Relaxed structures from a DFT study of O2 adsorbed on Rh(111) precovered with 1.9 (EtCp) per nm²

They can include metastable forms and reference structures, such as a clean host or a free molecule. Learned potentials proposed many of the starting structures, and made any amorphous part.

A slab (C21H27O2Rh100), relaxed in rev-vdW-DF2 with the first 50 atoms held:
150
Lattice="13.4753 0 0 -6.7377 11.67 0 0 0 25" pbc="T T F"
Rh 0 1.556 6
Rh 2.695 1.556 6
Rh 5.39 1.556 6
Rh 8.085 1.556 6
Rh 10.78 1.556 6
Rh -1.347 3.89 6
Rh 1.348 3.89 6
Rh 4.043 3.89 6
Rh 6.738 3.89 6
Rh 9.433 3.89 6
Rh -2.695 6.224 6
Rh 0 6.224 6
Rh 2.695 6.224 6
Rh 5.39 6.224 6
Rh 8.085 6.224 6
Rh -4.043 8.558 6
Rh -1.347 8.558 6
Rh 1.348 8.558 6
Rh 4.043 8.558 6
Rh 6.738 8.558 6
Rh -5.39 10.892 6
Rh -2.695 10.892 6
Rh 0 10.892 6
Rh 2.695 10.892 6
Rh 5.39 10.892 6
Rh 1.348 0.778 8.2
Rh 4.043 0.778 8.2
Rh 6.738 0.778 8.2
Rh 9.433 0.778 8.2
Rh 12.128 0.778 8.2
Rh 0 3.112 8.2
Rh 2.695 3.112 8.2
Rh 5.39 3.112 8.2
Rh 8.085 3.112 8.2
Rh 10.78 3.112 8.2
Rh -1.347 5.446 8.2
Rh 1.348 5.446 8.2
Rh 4.043 5.446 8.2
Rh 6.738 5.446 8.2
Rh 9.433 5.446 8.2
Rh -2.695 7.78 8.2
Rh 0 7.78 8.2
Rh 2.695 7.78 8.2
Rh 5.39 7.78 8.2
Rh 8.085 7.78 8.2
Rh -4.043 10.114 8.2
Rh -1.347 10.114 8.2
Rh 1.348 10.114 8.2
Rh 4.043 10.114 8.2
Rh 6.738 10.114 8.2
Rh 1.347 2.335 10.347
Rh 4.045 11.657 10.326
Rh 5.39 0.006 10.381
Rh 4.064 2.321 10.376
Rh 6.742 2.329 10.372
Rh 9.439 2.316 10.392
Rh 12.115 2.322 10.38
Rh 0 4.687 10.375
Rh 2.702 4.674 10.363
Rh 5.401 4.665 10.361
Rh 8.079 4.666 10.365
Rh 10.773 4.666 10.352
Rh -4.042 7.01 10.368
Rh -1.335 6.998 10.367
Rh 1.345 7.003 10.376
Rh 4.036 7.001 10.356
Rh 6.738 7.017 10.382
Rh -2.693 9.331 10.372
Rh 0.012 9.338 10.377
Rh 2.688 9.335 10.383
Rh 5.398 9.319 10.378
Rh 8.083 9.333 10.376
Rh 6.735 11.645 10.398
Rh -4.052 11.661 10.362
Rh 1.36 11.668 10.387
Rh 0.022 1.583 12.508
Rh 2.687 1.561 12.512
Rh -1.352 3.906 12.525
Rh 1.346 3.868 12.503
Rh 4.025 3.902 12.506
Rh 9.449 3.924 12.51
Rh -2.698 6.221 12.514
Rh 5.377 6.218 12.518
Rh 8.083 6.204 12.512
Rh 4.056 8.528 12.491
Rh -1.371 8.564 12.507
Rh -2.687 10.906 12.509
Rh -0.003 10.882 12.504
Rh 5.349 10.916 12.536
Rh 8.077 1.566 12.649
Rh 10.796 1.602 12.599
Rh 6.728 3.907 12.609
Rh 2.694 6.209 12.609
Rh -4.041 8.538 12.603
Rh 2.724 10.918 12.567
Rh -0.008 6.21 12.744
Rh 1.347 8.57 12.682
Rh -5.392 10.906 12.671
Rh 5.367 1.568 12.76
Rh 6.732 8.547 12.764
O 4.025 11.144 14.215
O 10.835 0.903 14.456
C 6.777 3.302 14.634
C 2.191 6.541 14.638
C -4.52 8.825 14.638
C 7.547 1.061 14.703
C 7.97 2.431 14.658
C 2.035 8.012 14.673
C 0.633 8.33 14.719
C -4.621 10.297 14.662
C -6.008 10.675 14.716
C 6.071 1.046 14.763
C 5.595 2.407 14.783
H -1.396 4.157 14.845
C 0.821 5.968 14.772
C -0.119 7.059 14.76
C 7.567 8.307 14.793
C 6.672 9.432 14.766
H 2.83 1.542 14.897
H 1.147 3.847 14.889
H 5.344 6.462 14.891
H 8.952 2.771 14.995
H 3.96 3.786 14.982
H 2.823 8.681 15.026
H -3.798 10.928 14.999
H 8.168 0.242 15.07
H 7.849 6.194 15.053
H 0.219 9.262 15.109
H -6.39 11.62 15.109
H 5.522 0.198 15.177
H 6.793 4.237 15.204
H 3.003 6.08 15.216
H -1.132 6.999 15.163
H -3.71 8.334 15.194
H 5.657 9.431 15.164
C 4.389 2.92 15.533
C 0.638 4.646 15.476
C 7.335 7.033 15.568
C 3.293 1.91 15.836
C -0.793 4.224 15.775
C 5.879 6.679 15.839
H -0.821 3.231 16.248
H 5.347 7.503 16.34
H 3.682 1.042 16.39
H 2.495 2.365 16.439
H 1.209 4.71 16.426
H -1.3 4.941 16.44
H 4.769 3.339 16.487
H 5.801 5.79 16.482
H 7.866 7.154 16.534

A slab (C21H27O2Rh100), relaxed in rev-vdW-DF2 with the first 50 atoms held:
150
Lattice="13.4753 0 0 -6.7377 11.67 0 0 0 25" pbc="T T F"
Rh 0 1.556 6
Rh 2.695 1.556 6
Rh 5.39 1.556 6
Rh 8.085 1.556 6
Rh 10.78 1.556 6
Rh -1.347 3.89 6
Rh 1.348 3.89 6
Rh 4.043 3.89 6
Rh 6.738 3.89 6
Rh 9.433 3.89 6
Rh -2.695 6.224 6
Rh 0 6.224 6
Rh 2.695 6.224 6
Rh 5.39 6.224 6
Rh 8.085 6.224 6
Rh -4.043 8.558 6
Rh -1.347 8.558 6
Rh 1.348 8.558 6
Rh 4.043 8.558 6
Rh 6.738 8.558 6
Rh -5.39 10.892 6
Rh -2.695 10.892 6
Rh 0 10.892 6
Rh 2.695 10.892 6
Rh 5.39 10.892 6
Rh 1.348 0.778 8.2
Rh 4.043 0.778 8.2
Rh 6.738 0.778 8.2
Rh 9.433 0.778 8.2
Rh 12.128 0.778 8.2
Rh 0 3.112 8.2
Rh 2.695 3.112 8.2
Rh 5.39 3.112 8.2
Rh 8.085 3.112 8.2
Rh 10.78 3.112 8.2
Rh -1.347 5.446 8.2
Rh 1.348 5.446 8.2
Rh 4.043 5.446 8.2
Rh 6.738 5.446 8.2
Rh 9.433 5.446 8.2
Rh -2.695 7.78 8.2
Rh 0 7.78 8.2
Rh 2.695 7.78 8.2
Rh 5.39 7.78 8.2
Rh 8.085 7.78 8.2
Rh -4.043 10.114 8.2
Rh -1.347 10.114 8.2
Rh 1.348 10.114 8.2
Rh 4.043 10.114 8.2
Rh 6.738 10.114 8.2
Rh 5.391 4.664 10.345
Rh 4.035 6.998 10.341
Rh 4.047 11.662 10.328
Rh 1.34 2.339 10.364
Rh 4.057 2.318 10.374
Rh 6.74 2.316 10.364
Rh 9.449 2.318 10.384
Rh 12.115 2.336 10.403
Rh -2.676 4.655 10.379
Rh 0 4.663 10.378
Rh 2.682 4.651 10.369
Rh 8.091 4.666 10.355
Rh -4.036 7.009 10.368
Rh -1.34 7 10.361
Rh 1.336 6.998 10.364
Rh 6.741 7.018 10.372
Rh -2.702 9.335 10.366
Rh 2.694 9.338 10.359
Rh 5.404 9.329 10.372
Rh 8.081 9.336 10.377
Rh -0.003 9.352 10.383
Rh -4.055 11.664 10.37
Rh -1.342 11.664 10.381
Rh 1.354 11.662 10.399
Rh 6.736 11.661 10.405
Rh 0.019 1.562 12.501
Rh 2.698 1.566 12.505
Rh 4.051 3.892 12.51
Rh 6.727 3.921 12.509
Rh 9.415 3.904 12.514
Rh -2.711 6.242 12.508
Rh 2.717 6.235 12.506
Rh 5.369 6.212 12.516
Rh 8.074 6.194 12.506
Rh -1.348 8.549 12.512
Rh 4.029 8.505 12.499
Rh 1.351 8.552 12.522
Rh -2.705 10.89 12.497
Rh 5.345 10.912 12.533
Rh 8.066 1.575 12.558
Rh 10.767 1.599 12.595
Rh -0.001 6.247 12.612
Rh -4.046 8.544 12.613
Rh 2.741 10.883 12.563
Rh 5.372 1.565 12.713
Rh 1.371 3.902 12.679
Rh 6.722 8.534 12.736
Rh -5.4 10.9 12.698
Rh 0.012 10.87 12.719
Rh -1.355 3.917 12.757
O 4.06 11.131 14.214
O 10.825 0.89 14.452
C 7.629 1.345 14.62
C 0.043 5.666 14.643
C -4.564 8.836 14.645
C 5.331 0.778 14.742
C 6.255 1.879 14.696
C 0.826 3.427 14.721
C 1.244 4.802 14.674
C -4.736 10.307 14.692
C 7.336 10.612 14.722
C 0.762 11.552 14.7
C -0.649 3.403 14.764
C -1.131 4.76 14.786
C 7.548 8.253 14.773
C 6.599 9.332 14.757
C -0.625 11.181 14.78
H 9.619 3.821 14.851
H 7.871 6.125 14.875
H 5.336 6.426 14.876
H 2.213 5.162 15.024
H -2.798 6.104 14.979
H -2.002 9.547 15.047
H 8.463 1.846 15.119
H -1.203 2.543 15.146
H 1.434 2.608 15.11
H 6.033 2.884 15.06
H 5.579 9.273 15.141
H 1.573 10.917 15.062
H -3.959 10.97 15.076
H -6.576 11.534 15.112
H 4.329 0.858 15.168
H 0.052 6.61 15.204
H -3.755 8.373 15.224
H -0.32 9.172 15.412
C -2.355 5.243 15.527
C 7.376 6.926 15.472
C -1.092 9.952 15.521
C 10.05 4.198 15.803
C 5.949 6.512 15.797
H 10.452 3.33 16.346
H 5.933 5.532 16.296
H 9.227 4.625 16.394
H 7.964 6.986 16.41
H -1.994 5.663 16.489
H 5.452 7.242 16.455
C -1.353 10.23 17.009
H -2.154 10.973 17.146
H -1.658 9.309 17.526
H -0.448 10.617 17.501

A slab (C21H27O2Rh100), relaxed in rev-vdW-DF2 with the first 50 atoms held:
150
Lattice="13.4753 0 0 -6.7377 11.67 0 0 0 25" pbc="T T F"
Rh 0 1.556 6
Rh 2.695 1.556 6
Rh 5.39 1.556 6
Rh 8.085 1.556 6
Rh 10.78 1.556 6
Rh -1.347 3.89 6
Rh 1.348 3.89 6
Rh 4.043 3.89 6
Rh 6.738 3.89 6
Rh 9.433 3.89 6
Rh -2.695 6.224 6
Rh 0 6.224 6
Rh 2.695 6.224 6
Rh 5.39 6.224 6
Rh 8.085 6.224 6
Rh -4.043 8.558 6
Rh -1.347 8.558 6
Rh 1.348 8.558 6
Rh 4.043 8.558 6
Rh 6.738 8.558 6
Rh -5.39 10.892 6
Rh -2.695 10.892 6
Rh 0 10.892 6
Rh 2.695 10.892 6
Rh 5.39 10.892 6
Rh 1.348 0.778 8.2
Rh 4.043 0.778 8.2
Rh 6.738 0.778 8.2
Rh 9.433 0.778 8.2
Rh 12.128 0.778 8.2
Rh 0 3.112 8.2
Rh 2.695 3.112 8.2
Rh 5.39 3.112 8.2
Rh 8.085 3.112 8.2
Rh 10.78 3.112 8.2
Rh -1.347 5.446 8.2
Rh 1.348 5.446 8.2
Rh 4.043 5.446 8.2
Rh 6.738 5.446 8.2
Rh 9.433 5.446 8.2
Rh -2.695 7.78 8.2
Rh 0 7.78 8.2
Rh 2.695 7.78 8.2
Rh 5.39 7.78 8.2
Rh 8.085 7.78 8.2
Rh -4.043 10.114 8.2
Rh -1.347 10.114 8.2
Rh 1.348 10.114 8.2
Rh 4.043 10.114 8.2
Rh 6.738 10.114 8.2
Rh 5.389 0 10.348
Rh 8.092 0.006 10.347
Rh 4.047 2.332 10.346
Rh 2.681 0.017 10.414
Rh -1.332 2.332 10.364
Rh 1.357 2.323 10.392
Rh 9.442 2.343 10.363
Rh 6.739 2.357 10.37
Rh 0.006 4.681 10.372
Rh 2.713 4.664 10.388
Rh 5.387 4.654 10.404
Rh 8.079 4.671 10.373
Rh 10.773 4.666 10.361
Rh -1.339 6.986 10.374
Rh 1.346 6.997 10.37
Rh 4.046 6.995 10.37
Rh 6.742 7 10.379
Rh 9.419 6.998 10.373
Rh -5.394 9.349 10.361
Rh -2.695 9.332 10.351
Rh 0.015 9.321 10.364
Rh 2.688 9.329 10.361
Rh 5.385 9.342 10.375
Rh -6.736 11.668 10.38
Rh 4.061 11.661 10.375
Rh 5.416 1.521 12.498
Rh 8.084 1.53 12.501
Rh 10.764 1.57 12.505
Rh -1.368 3.886 12.514
Rh 1.291 3.9 12.492
Rh -2.687 6.237 12.505
Rh 5.369 6.247 12.512
Rh -4.027 8.569 12.506
Rh -1.374 8.581 12.506
Rh 4.044 8.572 12.503
Rh 6.736 8.552 12.505
Rh -2.677 10.882 12.517
Rh -0.002 10.902 12.506
Rh 2.678 10.897 12.51
Rh -0.012 1.551 12.63
Rh 2.719 1.607 12.619
Rh 4.019 3.889 12.609
Rh 9.436 3.886 12.6
Rh 2.681 6.229 12.582
Rh 6.741 3.874 12.723
Rh 8.088 6.243 12.688
Rh 1.344 8.578 12.673
Rh -5.375 10.884 12.681
Rh 5.353 10.899 12.742
Rh -0.026 6.226 12.753
O 2.988 2.195 14.499
O 3.658 3.43 14.489
C 8.963 4.219 14.631
C 2.197 6.479 14.625
C 0.052 0.868 14.651
C 8.766 5.685 14.679
C 7.354 5.959 14.723
C 2.107 7.949 14.664
C 0.725 8.34 14.719
C 5.967 10.317 14.742
C 7.439 10.258 14.705
C -5.538 11.603 14.699
C 12.302 0.032 14.779
H 5.529 1.56 14.8
C 7.612 3.608 14.759
C 6.64 4.668 14.756
C 0.804 5.969 14.775
C -0.083 7.105 14.757
H 8.056 1.51 14.857
H -1.413 4.109 14.859
H 2.791 10.881 14.915
H 10.688 1.446 14.96
H 1.095 3.853 15.047
H 9.536 6.365 15.05
H 2.935 8.573 15.002
H 2.172 0.225 15.094
H 5.626 4.563 15.149
H 6.911 6.876 15.117
H 0.36 9.287 15.122
H 8.003 9.398 15.071
H 5.371 9.493 15.138
H 0.114 1.8 15.224
H 9.788 3.776 15.204
H 3.005 5.961 15.157
H -1.093 7.1 15.17
C 7.491 2.271 15.446
C 11.107 0.582 15.523
C 0.571 4.692 15.546
C 6.094 1.751 15.735
C -0.883 4.33 15.811
C 3.263 11.259 15.846
H 6.145 0.794 16.278
H 5.496 2.46 16.325
H -1.427 5.147 16.311
H 9.212 0.063 16.446
H 8.054 2.361 16.399
H -0.956 3.437 16.449
H 3.646 10.397 16.413
H 11.497 1.012 16.467
H 1.099 4.816 16.513

A slab (C21H27O2Rh100), relaxed in rev-vdW-DF2 with the first 50 atoms held:
150
Lattice="13.4753 0 0 -6.7377 11.67 0 0 0 25" pbc="T T F"
Rh 0 1.556 6
Rh 2.695 1.556 6
Rh 5.39 1.556 6
Rh 8.085 1.556 6
Rh 10.78 1.556 6
Rh -1.347 3.89 6
Rh 1.348 3.89 6
Rh 4.043 3.89 6
Rh 6.738 3.89 6
Rh 9.433 3.89 6
Rh -2.695 6.224 6
Rh 0 6.224 6
Rh 2.695 6.224 6
Rh 5.39 6.224 6
Rh 8.085 6.224 6
Rh -4.043 8.558 6
Rh -1.347 8.558 6
Rh 1.348 8.558 6
Rh 4.043 8.558 6
Rh 6.738 8.558 6
Rh -5.39 10.892 6
Rh -2.695 10.892 6
Rh 0 10.892 6
Rh 2.695 10.892 6
Rh 5.39 10.892 6
Rh 1.348 0.778 8.2
Rh 4.043 0.778 8.2
Rh 6.738 0.778 8.2
Rh 9.433 0.778 8.2
Rh 12.128 0.778 8.2
Rh 0 3.112 8.2
Rh 2.695 3.112 8.2
Rh 5.39 3.112 8.2
Rh 8.085 3.112 8.2
Rh 10.78 3.112 8.2
Rh -1.347 5.446 8.2
Rh 1.348 5.446 8.2
Rh 4.043 5.446 8.2
Rh 6.738 5.446 8.2
Rh 9.433 5.446 8.2
Rh -2.695 7.78 8.2
Rh 0 7.78 8.2
Rh 2.695 7.78 8.2
Rh 5.39 7.78 8.2
Rh 8.085 7.78 8.2
Rh -4.043 10.114 8.2
Rh -1.347 10.114 8.2
Rh 1.348 10.114 8.2
Rh 4.043 10.114 8.2
Rh 6.738 10.114 8.2
Rh 1.346 2.336 10.345
Rh 4.045 11.658 10.326
Rh 5.391 0.003 10.377
Rh 4.063 2.319 10.373
Rh 6.744 2.33 10.37
Rh 9.439 2.316 10.393
Rh 12.114 2.323 10.381
Rh 0 4.686 10.375
Rh 2.702 4.674 10.362
Rh 5.401 4.664 10.362
Rh 8.078 4.666 10.367
Rh 10.772 4.667 10.353
Rh -4.042 7.011 10.369
Rh -1.334 6.997 10.368
Rh 1.345 7.003 10.376
Rh 4.037 7.002 10.357
Rh 6.738 7.018 10.382
Rh -2.693 9.33 10.372
Rh 0.013 9.337 10.378
Rh 2.689 9.335 10.384
Rh 5.397 9.319 10.377
Rh 8.083 9.334 10.378
Rh 6.733 11.646 10.397
Rh -4.053 11.661 10.361
Rh 1.36 11.668 10.388
Rh 0.023 1.585 12.508
Rh 2.687 1.564 12.508
Rh -1.353 3.907 12.526
Rh 1.347 3.865 12.503
Rh 4.025 3.904 12.502
Rh 9.448 3.925 12.511
Rh -2.698 6.223 12.516
Rh 5.379 6.219 12.519
Rh 8.083 6.205 12.514
Rh 4.057 8.528 12.492
Rh -1.371 8.564 12.508
Rh -2.69 10.905 12.506
Rh -0.002 10.88 12.503
Rh 5.348 10.917 12.534
Rh 10.795 1.603 12.601
Rh 6.723 3.907 12.617
Rh 2.696 6.208 12.605
Rh -4.04 8.545 12.611
Rh 2.724 10.918 12.567
Rh 5.37 1.562 12.726
Rh 8.08 1.57 12.652
Rh -0.006 6.208 12.746
Rh 1.347 8.568 12.684
Rh -5.391 10.912 12.675
Rh 6.735 8.55 12.763
O 4.022 11.144 14.216
O 10.832 0.902 14.458
C 6.726 3.275 14.643
C 2.203 6.533 14.637
C -4.518 8.869 14.644
C 6.069 1.001 14.73
C 7.544 1.049 14.699
C 5.562 2.351 14.749
C 7.936 2.43 14.672
C 2.041 8.004 14.673
C 0.638 8.317 14.722
C -4.648 10.342 14.672
C -6.042 10.691 14.715
H -1.369 4.125 14.841
C 0.835 5.955 14.774
C -0.109 7.043 14.764
C 7.577 8.326 14.794
C 6.661 9.434 14.763
H 1.177 3.833 14.899
H 5.359 6.485 14.903
H 8.909 2.788 15.013
H 7.866 6.208 15.037
H 2.828 8.676 15.027
H -3.842 10.993 15.018
H 5.524 0.145 15.135
H 8.179 0.243 15.069
H 3.955 3.741 15.053
H 0.223 9.246 15.115
H -6.446 11.63 15.098
H 3.49 2.047 15.235
H 6.712 4.21 15.212
H 3.018 6.075 15.211
H -1.12 6.98 15.17
H -3.703 8.393 15.205
H 5.646 9.415 15.16
C 4.297 2.766 15.457
C 0.659 4.632 15.479
C 7.358 7.045 15.562
C -0.771 4.203 15.774
C 5.906 6.69 15.848
H -0.795 3.214 16.254
H 1.224 4.703 16.432
H -1.286 4.922 16.43
H 5.381 7.508 16.365
H 5.833 5.795 16.483
H 7.901 7.159 16.523
C 4.501 2.874 16.976
H 5.296 3.592 17.224
H 4.785 1.9 17.402
H 3.576 3.207 17.469

A slab (C21H27Rh100), relaxed in rev-vdW-DF2 with the first 50 atoms held:
148
Lattice="13.4753 0 0 -6.7377 11.67 0 0 0 25" pbc="T T F"
Rh 0 1.556 6
Rh 2.695 1.556 6
Rh 5.39 1.556 6
Rh 8.085 1.556 6
Rh 10.78 1.556 6
Rh -1.347 3.89 6
Rh 1.348 3.89 6
Rh 4.043 3.89 6
Rh 6.738 3.89 6
Rh 9.433 3.89 6
Rh -2.695 6.224 6
Rh 0 6.224 6
Rh 2.695 6.224 6
Rh 5.39 6.224 6
Rh 8.085 6.224 6
Rh -4.043 8.558 6
Rh -1.347 8.558 6
Rh 1.348 8.558 6
Rh 4.043 8.558 6
Rh 6.738 8.558 6
Rh -5.39 10.892 6
Rh -2.695 10.892 6
Rh 0 10.892 6
Rh 2.695 10.892 6
Rh 5.39 10.892 6
Rh 1.348 0.778 8.2
Rh 4.043 0.778 8.2
Rh 6.738 0.778 8.2
Rh 9.433 0.778 8.2
Rh 12.128 0.778 8.2
Rh 0 3.112 8.2
Rh 2.695 3.112 8.2
Rh 5.39 3.112 8.2
Rh 8.085 3.112 8.2
Rh 10.78 3.112 8.2
Rh -1.347 5.446 8.2
Rh 1.348 5.446 8.2
Rh 4.043 5.446 8.2
Rh 6.738 5.446 8.2
Rh 9.433 5.446 8.2
Rh -2.695 7.78 8.2
Rh 0 7.78 8.2
Rh 2.695 7.78 8.2
Rh 5.39 7.78 8.2
Rh 8.085 7.78 8.2
Rh -4.043 10.114 8.2
Rh -1.347 10.114 8.2
Rh 1.348 10.114 8.2
Rh 4.043 10.114 8.2
Rh 6.738 10.114 8.2
Rh 5.384 0.007 10.379
Rh 8.08 0.01 10.364
Rh -1.344 2.334 10.352
Rh 1.354 2.34 10.352
Rh 4.062 2.324 10.379
Rh 6.736 2.332 10.377
Rh 9.419 2.327 10.37
Rh 0.002 4.691 10.377
Rh 2.701 4.676 10.368
Rh 5.399 4.667 10.365
Rh 8.076 4.671 10.365
Rh 10.772 4.668 10.353
Rh -4.042 7.011 10.368
Rh -1.336 7 10.367
Rh 1.345 7.005 10.376
Rh 4.036 6.998 10.364
Rh 6.736 7.02 10.384
Rh -2.694 9.332 10.373
Rh 0.009 9.338 10.377
Rh 2.685 9.332 10.376
Rh 5.398 9.321 10.375
Rh 8.084 9.334 10.375
Rh -6.723 11.657 10.366
Rh -4.049 11.664 10.364
Rh 4.048 11.661 10.355
Rh 10.796 1.55 12.517
Rh -0.004 1.57 12.511
Rh 2.682 1.563 12.515
Rh -1.364 3.878 12.521
Rh 1.337 3.863 12.508
Rh 4.025 3.902 12.509
Rh 9.458 3.901 12.509
Rh -2.701 6.211 12.515
Rh 5.377 6.22 12.521
Rh 8.085 6.201 12.513
Rh -1.372 8.563 12.508
Rh 4.054 8.566 12.507
Rh -2.686 10.905 12.509
Rh -0.002 10.885 12.503
Rh 2.711 10.904 12.51
Rh 5.367 10.909 12.507
Rh 6.736 3.901 12.612
Rh 2.693 6.212 12.609
Rh -4.042 8.536 12.607
Rh 8.106 1.554 12.675
Rh -0.013 6.205 12.742
Rh 1.351 8.576 12.687
Rh -5.385 10.91 12.671
Rh 5.37 1.565 12.759
Rh 6.726 8.547 12.759
C 6.789 3.293 14.636
C 2.184 6.527 14.638
C -4.55 8.834 14.636
C 7.544 1.045 14.713
C 7.978 2.414 14.672
C 2.036 7.999 14.678
C 0.636 8.328 14.718
C -4.638 10.306 14.661
C -6.021 10.698 14.713
C 6.067 1.04 14.761
C 5.601 2.405 14.78
C 0.81 5.964 14.769
C -0.124 7.061 14.754
C 7.529 8.328 14.783
C 6.644 9.465 14.755
H 2.834 1.549 14.899
H 1.112 3.838 14.898
H -1.421 4.169 14.878
H 5.315 6.469 14.873
H 8.95 2.761 15.029
H 3.969 3.79 14.977
H 2.83 8.656 15.04
H -3.811 10.93 15.001
H 8.144 0.218 15.096
H 7.819 6.222 15.07
H 0.225 9.259 15.112
H -6.387 11.649 15.107
H 5.511 0.196 15.174
H 6.807 4.226 15.209
H 2.991 6.061 15.217
H -1.137 7.007 15.156
H -3.752 8.336 15.202
H 5.631 9.463 15.161
C 4.397 2.924 15.53
C 0.621 4.648 15.484
C 7.292 7.061 15.57
C 3.299 1.918 15.837
C -0.812 4.249 15.803
C 5.837 6.697 15.826
H -0.842 3.268 16.3
H 5.291 7.519 16.315
H 3.685 1.051 16.394
H 2.502 2.379 16.439
H 1.202 4.713 16.427
H 4.779 3.346 16.483
H -1.305 4.984 16.458
H 5.758 5.811 16.474
H 7.809 7.196 16.542
